Relaxed point defects in RbRhTe2 (R-3m)

Each is one defect in a periodic cell, named by the atoms that it adds and removes. Nearby atoms may have rearranged, and its site needn't be the most stable one. Unless it was free, the lattice is the bulk crystal's, which may come from another functional.

Te in place of one Rb atom (Rb11Rh12Te25, charge -2, atomic moments summing to 0.7 μB), relaxed in r2SCAN+rVV10:
48
Lattice="-8.2195 2.3728 -7.91 -2.0549 -8.3047 -7.91 -10.2743 1.1864 7.91" pbc="T T T"
Te -12.301 -4.761 -13.013
Rh -10.273 -3.556 -11.771
Te -6.118 -5.936 -10.571
Te -8.201 -2.329 -10.568
Te -10.28 -5.936 -10.47
Rb -3.991 -4.955 -7.911
Rb -16.751 -4.758 -7.899
Rb -12.368 -4.676 -7.912
Rb -8.186 -4.726 -7.937
Rb -10.11 -0.921 -7.921
Te -8.146 -7.129 -5.298
Te -6.182 -3.57 -5.278
Te -14.428 -3.528 -5.286
Te -10.245 -3.489 -5.299
Te -16.435 -0.047 -5.285
Te -12.267 0.032 -5.27
Te -18.519 -3.577 -5.121
Te -8.219 0.029 -5.101
Rh -14.388 -5.927 -4.057
Rh -10.262 -5.925 -4.079
Rh -12.338 -2.374 -4.017
Rh -4.105 -2.372 -4.007
Rh -14.384 1.179 -4.015
Rh -6.165 -5.926 -3.899
Rh -16.443 -2.373 -3.908
Rh -8.212 -2.375 -3.896
Rh -6.161 1.181 -3.858
Rh -10.286 1.18 -3.836
Te -12.331 -4.778 -2.812
Te -2.03 -1.169 -2.793
Te -8.281 -4.781 -2.643
Te -4.114 -4.698 -2.63
Te -10.305 -1.256 -2.617
Te -14.365 -1.176 -2.635
Te -6.121 -1.219 -2.629
Te -12.403 2.383 -2.616
Rb -10.438 -3.826 0.007
Rb -6.165 -3.559 -0.003
Rb -8.181 -0.069 -0.003
Rb -12.363 -0.019 0.023
Rb -3.798 0.013 -0.015
Rb -16.559 0.209 -0.004
Te -10.269 1.19 2.556
Te -12.348 -2.418 2.652
Te -14.432 1.191 2.655
Rh -10.277 -1.191 3.856
Te -8.248 0.015 5.097
Te -10.275 1.186 7.906

Te in place of one Rh atom (Rb12Rh11Te25, charge +1), relaxed in r2SCAN+rVV10:
48
Lattice="-8.2195 2.3728 -7.91 -2.0549 -8.3047 -7.91 -10.2743 1.1864 7.91" pbc="T T T"
Te -12.335 -4.758 -13.131
Rh -10.273 -3.562 -11.878
Te -10.26 -5.926 -10.59
Te -6.156 -5.923 -10.629
Te -8.205 -2.375 -10.629
Rb -12.333 -4.734 -7.965
Rb -8.217 -4.744 -7.962
Rb -10.251 -1.09 -8.044
Rb -16.431 -4.761 -7.881
Rb -8.219 2.368 -7.884
Rb -4.21 -4.718 -7.807
Rb -6.186 -1.29 -7.804
Rb -14.253 -1.113 -7.82
Te -8.014 -7.227 -5.394
Te -10.265 -3.332 -5.392
Te -18.505 -3.566 -5.258
Te -14.379 -3.55 -5.281
Te -16.426 -0.005 -5.282
Te -6.178 -3.57 -5.209
Te -12.291 0.019 -5.217
Te -8.23 -0.003 -5.222
Rh -14.409 -5.927 -3.999
Te -10.273 -5.935 -3.965
Rh -16.444 -2.379 -4.005
Rh -4.108 -2.374 -3.968
Rh -12.344 -2.345 -3.966
Rh -14.365 1.154 -3.968
Rh -6.163 1.187 -3.97
Rh -6.137 -5.94 -3.938
Rh -8.209 -2.348 -3.939
Rh -10.264 1.189 -3.934
Te -4.106 -4.744 -2.688
Te -14.419 -1.208 -2.72
Te -10.281 -1.184 -2.656
Te -6.159 -1.185 -2.69
Te -2.037 -1.18 -2.729
Te -12.328 2.36 -2.656
Te -12.534 -4.641 -2.541
Te -8.034 -4.64 -2.497
Te -16.446 2.136 -2.539
Rb -12.452 -0.074 -0.117
Rb -8.209 -0.015 -0.055
Rb -4.01 -0.031 -0.133
Rb -10.283 -3.546 0.028
Te -10.455 1.078 2.472
Te -12.333 -2.377 2.662
Te -14.385 1.181 2.661
Rh -10.28 -1.215 3.911

Te in place of one Rh atom (Rb12Rh11Te25, charge +3), relaxed in r2SCAN+rVV10:
48
Lattice="-8.2195 2.3728 -7.91 -2.0549 -8.3047 -7.91 -10.2743 1.1864 7.91" pbc="T T T"
Te -12.323 -4.769 -13.098
Rh -10.266 -3.562 -11.87
Te -10.248 -5.921 -10.587
Te -6.144 -5.919 -10.641
Te -8.194 -2.364 -10.642
Rb -12.335 -4.729 -7.986
Rb -8.218 -4.746 -7.976
Rb -10.237 -1.142 -7.996
Rb -16.444 -4.751 -7.902
Rb -4.217 -4.701 -7.757
Rb -6.174 -1.302 -7.756
Rb -14.214 -1.093 -7.784
Te -8.104 -7.195 -5.306
Te -14.383 -3.552 -5.285
Te -10.278 -3.42 -5.303
Te -16.429 -0.009 -5.287
Te -18.498 -3.563 -5.229
Te -6.208 -3.587 -5.21
Te -12.269 0.031 -5.2
Te -8.234 0.012 -5.191
Rh -14.384 -5.931 -4.004
Rh -16.431 -2.372 -4.004
Rh -12.342 -2.363 -3.958
Rh -4.128 -2.387 -4
Rh -14.379 1.165 -3.962
Rh -6.158 1.19 -3.963
Rh -6.162 -5.964 -3.943
Rh -8.241 -2.36 -3.939
Rh -10.261 1.19 -3.897
Te -10.275 -5.934 -3.823
Te -4.112 -4.741 -2.717
Te -14.403 -1.2 -2.715
Te -6.156 -1.192 -2.716
Te -2.067 -1.197 -2.734
Te -10.297 -1.188 -2.647
Te -12.339 2.349 -2.65
Te -12.623 -4.59 -2.545
Te -7.949 -4.595 -2.505
Te -16.448 2.036 -2.549
Rb -12.409 -0.049 -0.053
Rb -8.207 -0.022 -0.077
Rb -4.049 0.007 -0.082
Rb -10.28 -3.563 0.007
Rb -0.004 -0.006 -0.006
Te -10.372 1.129 2.552
Te -12.324 -2.382 2.676
Te -14.384 1.192 2.677
Rh -10.273 -1.19 3.903

Te in place of one Rh atom (Rb12Rh11Te25, charge -1), relaxed in r2SCAN+rVV10:
48
Lattice="-8.2195 2.3728 -7.91 -2.0549 -8.3047 -7.91 -10.2743 1.1864 7.91" pbc="T T T"
Te -12.282 -4.766 -13.12
Rh -10.262 -3.571 -11.832
Te -6.194 -5.9 -10.572
Te -8.206 -2.417 -10.572
Te -10.257 -5.923 -10.522
Te -12.301 -2.368 -10.525
Rb -10.202 -1.01 -8.071
Rb -8.242 -4.763 -7.871
Rb -16.45 -4.736 -7.928
Rb -12.311 -4.74 -7.874
Rb -4.201 -4.762 -7.84
Rb -6.223 -1.262 -7.839
Rb -14.298 -1.139 -7.808
Te -7.765 -7.353 -5.352
Te -10.247 -3.055 -5.352
Te -18.512 -3.571 -5.256
Te -14.37 -3.567 -5.228
Te -6.179 -3.57 -5.171
Te -16.434 0.011 -5.23
Te -12.281 0.024 -5.196
Te -8.212 0.05 -5.21
Te -10.264 -5.93 -5.061
Rh -14.463 -5.941 -3.952
Rh -16.455 -2.384 -3.986
Rh -6.085 -5.952 -3.899
Rh -4.118 -2.381 -3.926
Rh -12.349 -2.314 -3.916
Rh -8.195 -2.294 -3.9
Rh -14.34 1.135 -3.919
Rh -10.25 1.199 -3.894
Rh -6.167 1.201 -3.921
Te -14.465 -1.235 -2.676
Te -2.049 -1.19 -2.7
Te -12.452 -4.7 -2.594
Te -10.27 -1.15 -2.588
Te -6.142 -1.166 -2.614
Te -16.457 2.234 -2.596
Te -12.295 2.355 -2.587
Te -8.088 -4.669 -2.549
Rb -12.575 -0.144 -0.158
Rb -3.915 -0.03 -0.158
Rb -12.273 -7.09 -0.056
Rb -10.268 -3.575 -0.015
Rb -8.201 0.009 0.033
Te -10.733 0.916 2.485
Te -12.362 -2.417 2.671
Te -14.434 1.176 2.674
Rh -10.319 -1.257 3.955

Te in place of one Rh atom (Rb12Rh11Te25, charge +2, atomic moments summing to 0.7 μB), relaxed in r2SCAN+rVV10:
48
Lattice="-8.2195 2.3728 -7.91 -2.0549 -8.3047 -7.91 -10.2743 1.1864 7.91" pbc="T T T"
Te -12.33 -4.762 -13.113
Rh -10.271 -3.563 -11.87
Te -10.257 -5.926 -10.581
Te -6.157 -5.921 -10.624
Te -8.204 -2.374 -10.625
Rb -12.333 -4.73 -7.966
Rb -8.216 -4.743 -7.959
Rb -10.247 -1.12 -8.011
Rb -16.438 -4.757 -7.882
Rb -8.223 2.364 -7.886
Rb -4.209 -4.712 -7.783
Rb -6.18 -1.289 -7.779
Rb -14.239 -1.105 -7.803
Te -8.049 -7.214 -5.338
Te -14.384 -3.55 -5.277
Te -10.268 -3.366 -5.335
Te -16.428 -0.009 -5.279
Te -18.504 -3.566 -5.245
Te -6.185 -3.574 -5.208
Te -12.283 0.022 -5.204
Te -8.231 0.002 -5.204
Rh -14.397 -5.925 -3.985
Rh -16.442 -2.377 -3.997
Rh -12.339 -2.361 -3.955
Rh -4.112 -2.377 -3.973
Rh -14.375 1.165 -3.959
Rh -6.162 1.188 -3.961
Te -10.273 -5.934 -3.906
Rh -6.152 -5.948 -3.932
Rh -8.222 -2.359 -3.93
Rh -10.264 1.188 -3.915
Te -4.108 -4.742 -2.693
Te -14.411 -1.205 -2.711
Te -6.155 -1.188 -2.692
Te -2.052 -1.189 -2.713
Te -10.287 -1.183 -2.642
Te -16.444 2.1 -2.552
Te -12.329 2.355 -2.644
Te -12.564 -4.621 -2.548
Te -8.004 -4.625 -2.507
Rb -12.432 -0.062 -0.075
Rb -8.208 -0.018 -0.058
Rb -4.032 -0.012 -0.099
Rb -10.282 -3.555 0.027
Te -10.427 1.097 2.533
Te -12.327 -2.379 2.672
Te -14.383 1.188 2.673
Rh -10.274 -1.204 3.922

Rb in place of one Te atom (Rb13Rh12Te23, charge +1, atomic moments summing to 1.6 μB), relaxed in r2SCAN+rVV10:
48
Lattice="-8.2195 2.3728 -7.91 -2.0549 -8.3047 -7.91 -10.2743 1.1864 7.91" pbc="T T T"
Te -12.313 -4.75 -13.19
Rh -10.288 -3.418 -12.071
Te -6.237 -5.988 -10.58
Te -12.277 -2.433 -10.636
Te -8.305 -2.406 -10.578
Rb -10.255 -5.919 -10.171
Rb -16.446 -4.763 -7.946
Rb -20.519 -4.728 -7.899
Rb -10.307 -1.16 -7.892
Rb -12.521 -4.646 -7.742
Rb -8.024 -4.633 -7.735
Te -8.22 -7.127 -5.258
Te -18.488 -3.558 -5.263
Te -10.28 -3.556 -5.256
Te -12.462 -0.078 -5.303
Te -8.216 0.017 -5.284
Te -14.457 -3.527 -5.185
Te -6.078 -3.511 -5.225
Te -16.446 -0.075 -5.181
Rh -10.388 1.118 -4.163
Rh -6.049 1.099 -4.161
Rh -14.382 -5.94 -3.957
Rh -10.273 -5.931 -3.978
Rh -6.151 -5.917 -4.002
Rh -12.36 -2.374 -3.963
Rh -8.197 -2.366 -4.007
Rh -14.395 1.161 -3.961
Rh -16.477 -2.392 -3.884
Rh -4.053 -2.344 -3.91
Te -12.323 -4.747 -2.676
Te -8.217 -4.742 -2.716
Te -10.234 -1.154 -2.739
Te -6.188 -1.115 -2.724
Te -12.276 2.39 -2.736
Te -14.402 -1.198 -2.649
Te -2.02 -1.167 -2.635
Rb -6.175 -3.565 -0.152
Rb -12.277 0.032 -0.162
Rb -14.368 -3.583 -0.03
Rb -10.293 -3.556 -0.037
Rb -16.453 0.026 -0.033
Rb -4.097 -0.039 0.019
Rb -8.23 -0.218 0.169
Te -12.329 -2.209 2.628
Te -14.242 1.103 2.638
Te -10.271 1.187 2.685
Rh -10.283 -1.182 3.953
Te -8.218 0.005 5.232

Rb in place of one Te atom (Rb13Rh12Te23, charge +3), loosely relaxed in r2SCAN+rVV10:
48
Lattice="-8.2195 2.3728 -7.91 -2.0549 -8.3047 -7.91 -10.2743 1.1864 7.91" pbc="T T T"
Rh -10.268 -3.433 -12.076
Te -6.257 -5.985 -10.606
Te -8.31 -2.425 -10.603
Rb -10.268 -5.929 -10.146
Rb -16.428 -4.752 -7.989
Rb -20.533 -4.737 -7.892
Rb -10.306 -1.158 -7.897
Rb -8.053 -4.655 -7.723
Rb -12.524 -4.629 -7.736
Te -4.107 -7.11 -5.283
Te -18.469 -3.544 -5.291
Te -8.21 -0.002 -5.285
Te -8.226 -7.135 -5.231
Te -10.291 -3.556 -5.231
Te -14.442 -3.512 -5.181
Te -6.089 -3.516 -5.229
Te -16.424 -0.071 -5.174
Te -12.438 -0.064 -5.219
Rh -10.391 1.116 -4.18
Rh -6.052 1.127 -4.169
Rh -14.382 -5.934 -3.97
Rh -10.278 -5.934 -3.962
Rh -6.147 -5.921 -3.996
Rh -8.2 -2.361 -4
Rh -4.019 -2.322 -3.978
Rh -16.474 -2.393 -3.897
Rh -12.366 -2.371 -3.931
Rh -14.396 1.156 -3.927
Te -4.053 -4.787 -2.758
Te -10.234 -1.119 -2.754
Te -6.173 -1.117 -2.759
Te -12.244 2.373 -2.752
Te -12.337 -4.76 -2.679
Te -8.21 -4.738 -2.726
Te -2.012 -1.161 -2.664
Te -14.419 -1.207 -2.624
Rb -6.155 -3.554 -0.134
Rb -10.274 -3.547 -0.083
Rb -12.317 0.006 -0.095
Rb -14.39 -3.601 -0.042
Rb -16.476 0.014 -0.045
Rb -4.1 -0.037 0.011
Rb -8.213 -0.229 0.175
Te -12.296 -2.283 2.675
Te -14.289 1.166 2.674
Te -10.273 1.188 2.683
Rh -10.275 -1.181 3.942
Te -8.235 0.002 5.232

Rb in place of one Te atom (Rb13Rh12Te23, charge -1, atomic moments summing to 1.6 μB), loosely relaxed in r2SCAN+rVV10:
48
Lattice="-8.2195 2.3728 -7.91 -2.0549 -8.3047 -7.91 -10.2743 1.1864 7.91" pbc="T T T"
Te -12.282 -4.759 -13.151
Rh -10.28 -3.394 -12.007
Te -12.288 -2.409 -10.58
Te -6.204 -5.962 -10.535
Te -8.28 -2.369 -10.537
Rb -10.29 -5.916 -10.154
Rb -16.477 -4.735 -7.905
Rb -10.293 -1.126 -7.862
Rb -8.039 -4.629 -7.758
Rb -12.525 -4.621 -7.742
Te -8.212 -7.11 -5.26
Te -10.275 -3.537 -5.258
Te -12.502 -0.089 -5.35
Te -18.514 -3.559 -5.215
Te -14.464 -3.524 -5.183
Te -6.085 -3.503 -5.226
Te -16.457 -0.061 -5.181
Te -8.218 0.07 -5.24
Rh -10.414 1.116 -4.136
Rh -6.04 1.115 -4.09
Rh -10.262 -5.913 -3.971
Rh -6.15 -5.903 -3.988
Rh -12.349 -2.365 -3.952
Rh -8.197 -2.354 -3.992
Rh -14.396 1.184 -3.953
Rh -14.384 -5.92 -3.945
Rh -16.467 -2.373 -3.868
Rh -4.053 -2.333 -3.932
Te -12.317 -4.733 -2.657
Te -8.224 -4.732 -2.695
Te -10.24 -1.155 -2.713
Te -6.178 -1.124 -2.672
Te -12.294 2.408 -2.708
Te -14.393 -1.178 -2.645
Te -2.037 -1.16 -2.637
Rb -12.262 0.052 -0.161
Rb -6.216 -3.58 -0.14
Rb -12.31 -7.093 0.003
Rb -14.346 -3.569 0.018
Rb -10.294 -3.581 0.007
Rb -4.079 -0.025 0.046
Rb -16.441 0.059 0.018
Rb -8.221 -0.216 0.166
Te -12.303 -2.207 2.589
Te -14.239 1.142 2.594
Te -10.263 1.207 2.674
Rh -10.279 -1.169 3.966
Te -8.212 0.023 5.251

Rb in place of one Te atom (Rb13Rh12Te23, charge -3), relaxed in r2SCAN+rVV10:
48
Lattice="-8.2195 2.3728 -7.91 -2.0549 -8.3047 -7.91 -10.2743 1.1864 7.91" pbc="T T T"
Te -12.255 -4.77 -13.12
Rh -10.282 -3.343 -11.993
Te -12.28 -2.395 -10.56
Te -6.173 -5.986 -10.538
Te -8.286 -2.335 -10.541
Rb -10.329 -5.934 -10.193
Rb -16.513 -4.73 -7.877
Rb -10.277 -1.098 -7.854
Rb -8.035 -4.63 -7.785
Rb -6.153 -1.115 -7.849
Rb -12.546 -4.598 -7.734
Te -12.532 -0.102 -5.37
Te -8.205 -7.105 -5.271
Te -10.268 -3.532 -5.272
Te -14.484 -3.527 -5.193
Te -6.093 -3.507 -5.228
Te -16.469 -0.079 -5.191
Te -8.213 0.096 -5.201
Te -18.545 -3.581 -5.149
Rh -10.465 1.086 -4.159
Rh -5.994 1.09 -4.063
Rh -14.376 -5.924 -3.955
Rh -10.249 -5.904 -3.982
Rh -6.138 -5.91 -3.981
Rh -12.365 -2.371 -3.959
Rh -8.2 -2.345 -3.983
Rh -14.414 1.176 -3.958
Rh -4.062 -2.33 -3.948
Rh -16.468 -2.376 -3.846
Te -12.321 -4.742 -2.655
Te -8.218 -4.732 -2.687
Te -10.256 -1.173 -2.71
Te -2.041 -1.164 -2.664
Te -12.317 2.402 -2.71
Te -14.388 -1.175 -2.63
Te -6.169 -1.125 -2.646
Rb -6.221 -3.587 -0.163
Rb -12.243 0.067 -0.172
Rb -12.323 -7.101 0.012
Rb -10.309 -3.618 0.037
Rb -14.323 -3.56 0.06
Rb -4.054 -0.025 0.055
Rb -8.206 -0.248 0.162
Te -12.275 -2.189 2.527
Te -14.216 1.162 2.53
Te -10.22 1.227 2.614
Rh -10.274 -1.162 3.957
Te -8.224 0.025 5.259

Rb in place of one Te atom (Rb13Rh12Te23, charge +2, atomic moments summing to 0.8 μB), loosely relaxed in r2SCAN+rVV10:
48
Lattice="-8.2195 2.3728 -7.91 -2.0549 -8.3047 -7.91 -10.2743 1.1864 7.91" pbc="T T T"
Rh -10.271 -3.415 -12.085
Te -6.251 -5.987 -10.594
Te -12.27 -2.437 -10.644
Te -8.312 -2.41 -10.602
Rb -10.249 -5.914 -10.176
Rb -16.438 -4.764 -7.955
Rb -20.522 -4.731 -7.894
Rb -10.303 -1.165 -7.902
Rb -12.521 -4.649 -7.744
Rb -8.034 -4.64 -7.729
Te -4.104 -7.12 -5.279
Te -18.482 -3.551 -5.277
Te -8.223 0.006 -5.283
Te -8.221 -7.13 -5.245
Te -10.288 -3.562 -5.243
Te -14.453 -3.521 -5.183
Te -6.082 -3.513 -5.217
Te -16.436 -0.069 -5.186
Te -12.441 -0.073 -5.239
Rh -10.396 1.102 -4.17
Rh -6.052 1.109 -4.183
Rh -14.384 -5.934 -3.957
Rh -10.275 -5.936 -3.969
Rh -6.148 -5.921 -3.995
Rh -8.203 -2.365 -4.002
Rh -16.477 -2.387 -3.898
Rh -12.371 -2.38 -3.945
Rh -4.05 -2.341 -3.912
Rh -14.394 1.152 -3.947
Te -10.233 -1.14 -2.754
Te -12.327 -4.757 -2.673
Te -8.212 -4.741 -2.717
Te -6.186 -1.106 -2.738
Te -12.263 2.386 -2.74
Te -14.419 -1.205 -2.633
Te -2.02 -1.159 -2.644
Rb -12.285 0.018 -0.159
Rb -6.158 -3.555 -0.145
Rb -10.284 -3.546 -0.057
Rb -14.381 -3.59 -0.033
Rb -16.462 0.024 -0.024
Rb -4.104 -0.034 0.006
Rb -8.224 -0.205 0.166
Te -14.238 1.108 2.63
Te -12.324 -2.224 2.661
Te -10.275 1.191 2.687
Rh -10.278 -1.173 3.952
Te -8.222 0.002 5.233

Rb in place of one Te atom (Rb13Rh12Te23, charge -2, atomic moments summing to 0.8 μB), loosely relaxed in r2SCAN+rVV10:
48
Lattice="-8.2195 2.3728 -7.91 -2.0549 -8.3047 -7.91 -10.2743 1.1864 7.91" pbc="T T T"
Te -12.26 -4.771 -13.125
Rh -10.281 -3.359 -12.018
Te -12.276 -2.408 -10.578
Te -6.201 -5.97 -10.523
Te -8.287 -2.367 -10.526
Rb -10.297 -5.922 -10.188
Rb -16.496 -4.739 -7.882
Rb -10.289 -1.115 -7.86
Rb -8.031 -4.625 -7.779
Rb -12.535 -4.613 -7.748
Te -12.51 -0.094 -5.359
Te -8.211 -7.102 -5.266
Te -10.268 -3.534 -5.267
Te -18.536 -3.57 -5.185
Te -14.475 -3.525 -5.185
Te -6.082 -3.502 -5.231
Te -16.459 -0.073 -5.18
Te -8.22 0.089 -5.224
Rh -10.445 1.095 -4.138
Rh -6.017 1.101 -4.092
Rh -10.264 -5.909 -3.977
Rh -6.142 -5.901 -3.988
Rh -12.354 -2.367 -3.958
Rh -8.193 -2.347 -3.993
Rh -14.395 1.183 -3.956
Rh -14.395 -5.922 -3.947
Rh -16.476 -2.38 -3.859
Rh -4.06 -2.341 -3.916
Te -12.324 -4.735 -2.661
Te -8.22 -4.728 -2.692
Te -10.236 -1.179 -2.704
Te -6.171 -1.117 -2.664
Te -12.305 2.424 -2.7
Te -14.395 -1.179 -2.641
Te -2.034 -1.161 -2.638
Rb -6.211 -3.579 -0.157
Rb -12.238 0.075 -0.197
Rb -12.31 -7.092 0.009
Rb -14.336 -3.565 0.039
Rb -10.308 -3.594 0.031
Rb -16.435 0.064 0.033
Rb -4.064 -0.026 0.059
Rb -8.222 -0.232 0.165
Te -12.306 -2.156 2.547
Te -14.22 1.115 2.57
Te -10.258 1.21 2.663
Rh -10.278 -1.183 3.97
Te -8.216 0.02 5.251

Rh in place of one Te atom (Rb12Rh13Te23, charge +1, atomic moments summing to 2 μB), relaxed in r2SCAN+rVV10:
48
Lattice="-8.2195 2.3728 -7.91 -2.0549 -8.3047 -7.91 -10.2743 1.1864 7.91" pbc="T T T"
Te -12.316 -4.742 -13.116
Rh -10.275 -3.586 -11.814
Rh -10.259 -5.925 -11.019
Te -6.169 -5.926 -10.565
Te -8.215 -2.38 -10.564
Rb -12.239 -4.762 -7.969
Rb -8.315 -4.803 -7.962
Rb -16.451 -4.728 -7.904
Rb -4.12 -4.749 -7.903
Rb -14.394 -1.196 -7.886
Rb -10.268 -1.179 -7.889
Rb -6.165 -1.196 -7.906
Te -6.194 -3.578 -5.26
Te -8.224 -7.113 -5.229
Te -18.505 -3.569 -5.19
Te -14.366 -3.56 -5.238
Te -10.269 -3.568 -5.227
Te -16.428 0.018 -5.235
Te -12.324 0.002 -5.233
Te -8.21 0.006 -5.209
Rh -14.396 -5.927 -3.957
Rh -6.165 -5.931 -3.953
Rh -16.438 -2.372 -3.958
Rh -12.319 -2.363 -3.952
Rh -8.215 -2.376 -3.955
Rh -4.104 -2.372 -4.011
Rh -10.279 -5.937 -3.936
Rh -14.367 1.19 -3.949
Rh -10.228 1.21 -3.926
Rh -6.191 1.193 -3.904
Te -12.339 -4.744 -2.669
Te -8.216 -4.744 -2.68
Te -4.117 -4.721 -2.686
Te -14.387 -1.19 -2.677
Te -10.262 -1.183 -2.65
Te -6.143 -1.211 -2.683
Te -2.069 -1.193 -2.692
Te -12.316 2.379 -2.648
Rb -8.19 0.08 -0.057
Rb -10.261 -3.58 0.005
Rb -12.342 -0.009 0.014
Rb -4.096 0 0.02
Rb -0.007 -0.007 -0.011
Te -12.317 -2.395 2.666
Te -14.393 1.205 2.667
Te -10.27 1.188 2.683
Rh -10.279 -1.2 3.954
Te -8.224 -0.013 5.24

Rh in place of one Te atom (Rb12Rh13Te23, charge -1), relaxed in r2SCAN+rVV10:
48
Lattice="-8.2195 2.3728 -7.91 -2.0549 -8.3047 -7.91 -10.2743 1.1864 7.91" pbc="T T T"
Te -12.284 -4.776 -13.076
Rh -10.272 -3.589 -11.846
Rh -10.266 -5.929 -10.814
Te -6.168 -5.924 -10.574
Te -8.212 -2.382 -10.573
Rb -12.201 -4.792 -8.023
Rb -8.338 -4.817 -8.01
Rb -4.115 -4.759 -7.874
Rb -16.455 -4.727 -7.882
Rb -14.398 -1.201 -7.908
Rb -10.257 -1.181 -7.887
Rb -6.175 -1.187 -7.876
Te -14.359 -3.571 -5.258
Te -6.192 -3.573 -5.264
Te -12.34 -0.009 -5.261
Te -8.218 -7.118 -5.24
Te -18.535 -3.588 -5.179
Te -10.272 -3.56 -5.238
Te -8.223 0.056 -5.172
Rh -14.39 -5.929 -3.959
Rh -6.168 -5.933 -3.955
Rh -16.431 -2.371 -3.976
Rh -12.324 -2.367 -3.95
Rh -8.221 -2.371 -3.957
Rh -4.115 -2.379 -3.989
Rh -14.374 1.187 -3.952
Rh -10.27 -5.933 -3.944
Rh -10.242 1.202 -3.921
Rh -6.191 1.197 -3.933
Te -12.333 -4.743 -2.662
Te -8.222 -4.745 -2.668
Te -4.109 -4.735 -2.677
Te -14.392 -1.191 -2.672
Te -6.151 -1.196 -2.674
Te -2.076 -1.197 -2.691
Te -10.269 -1.192 -2.646
Te -12.328 2.378 -2.647
Rb -8.197 0.125 -0.114
Rb -10.263 -3.586 0.03
Rb -12.314 0.008 -0.004
Rb -4.094 0.01 0.022
Rb -0.007 -0.005 -0.009
Te -12.317 -2.369 2.637
Te -14.373 1.193 2.64
Te -8.216 -2.348 2.655
Te -10.254 1.196 2.662
Rh -10.278 -1.194 3.952
Te -8.22 -0.01 5.247

Rh in place of one Te atom (Rb12Rh13Te23, charge +2, atomic moments summing to 2.6 μB), relaxed in r2SCAN+rVV10:
48
Lattice="-8.2195 2.3728 -7.91 -2.0549 -8.3047 -7.91 -10.2743 1.1864 7.91" pbc="T T T"
Te -12.329 -4.742 -13.095
Rh -10.278 -3.571 -11.84
Rh -10.258 -5.922 -11.094
Te -6.173 -5.933 -10.588
Te -8.222 -2.379 -10.585
Rb -12.237 -4.765 -7.978
Rb -8.31 -4.8 -7.964
Rb -4.123 -4.756 -7.899
Rb -16.443 -4.735 -7.912
Rb -14.388 -1.191 -7.899
Rb -10.269 -1.179 -7.891
Rb -6.177 -1.194 -7.899
Rb -8.219 2.369 -7.898
Te -8.228 -7.114 -5.222
Te -18.494 -3.562 -5.185
Te -14.36 -3.561 -5.236
Te -10.274 -3.57 -5.219
Te -6.189 -3.575 -5.242
Te -16.426 0.02 -5.233
Te -12.332 -0.004 -5.214
Te -8.215 -0.007 -5.187
Rh -14.388 -5.933 -3.956
Rh -16.439 -2.373 -3.962
Rh -4.096 -2.37 -3.993
Rh -10.278 -5.936 -3.928
Rh -6.168 -5.935 -3.939
Rh -12.328 -2.367 -3.936
Rh -8.222 -2.376 -3.937
Rh -14.374 1.185 -3.937
Rh -10.24 1.204 -3.915
Rh -6.178 1.183 -3.929
Te -12.341 -4.75 -2.666
Te -8.219 -4.747 -2.672
Te -4.111 -4.724 -2.695
Te -14.398 -1.193 -2.67
Te -10.27 -1.178 -2.662
Te -6.144 -1.204 -2.695
Te -2.055 -1.188 -2.688
Te -12.315 2.371 -2.664
Rb -8.191 0.088 -0.067
Rb -10.263 -3.571 -0.003
Rb -12.339 -0.006 0.007
Rb -4.096 0.001 0.018
Te -12.315 -2.377 2.675
Te -14.379 1.195 2.68
Te -10.262 1.193 2.686
Rh -10.276 -1.19 3.954
Te -8.227 -0.011 5.242

Rh in place of one Rb atom (Rb11Rh13Te24, charge +2, atomic moments summing to 1.6 μB), relaxed in r2SCAN+rVV10:
48
Lattice="-8.2195 2.3728 -7.91 -2.0549 -8.3047 -7.91 -10.2743 1.1864 7.91" pbc="T T T"
Te -12.269 -4.786 -13.069
Rh -10.277 -3.571 -11.775
Te -6.173 -5.9 -10.571
Te -8.191 -2.38 -10.56
Te -10.299 -5.948 -10.5
Rb -12.37 -4.699 -7.929
Rb -8.207 -4.732 -7.922
Rb -14.356 -1.173 -7.868
Rb -4.065 -4.858 -7.834
Rb -16.569 -4.666 -7.829
Rb -10.166 -1.134 -7.831
Rb -6.231 -1.091 -7.832
Te -8.198 -7.093 -5.239
Te -18.579 -3.61 -5.171
Te -14.423 -3.562 -5.239
Te -6.145 -3.553 -5.243
Te -10.238 -3.548 -5.238
Te -16.465 -0.042 -5.247
Te -12.296 0.021 -5.2
Te -8.229 0.073 -5.167
Rh -6.143 -5.923 -3.954
Rh -16.476 -2.389 -3.973
Rh -12.339 -2.359 -4.031
Rh -8.19 -2.353 -3.958
Rh -4.09 -2.381 -4.028
Rh -14.388 1.163 -4.042
Rh -14.447 -5.902 -3.925
Rh -10.216 -5.901 -3.899
Rh -10.3 1.174 -3.876
Rh -6.179 1.184 -3.867
Te -8.173 -4.712 -2.668
Te -4.113 -4.705 -2.657
Te -14.401 -1.195 -2.693
Te -10.287 -1.244 -2.654
Te -6.116 -1.217 -2.659
Te -12.394 2.384 -2.654
Te -12.295 -4.613 -2.619
Te -16.295 2.361 -2.607
Te -2.198 -1.221 -2.517
Rb -8.196 -0.061 -0.018
Rb -12.375 -0.033 0.012
Rb -10.28 -3.717 0.063
Rb -4.03 0.086 0.1
Te -12.295 -2.438 2.69
Te -14.417 1.234 2.69
Te -10.279 1.176 2.669
Rh -10.271 -1.254 3.956
Rh -10.284 1.174 5.244
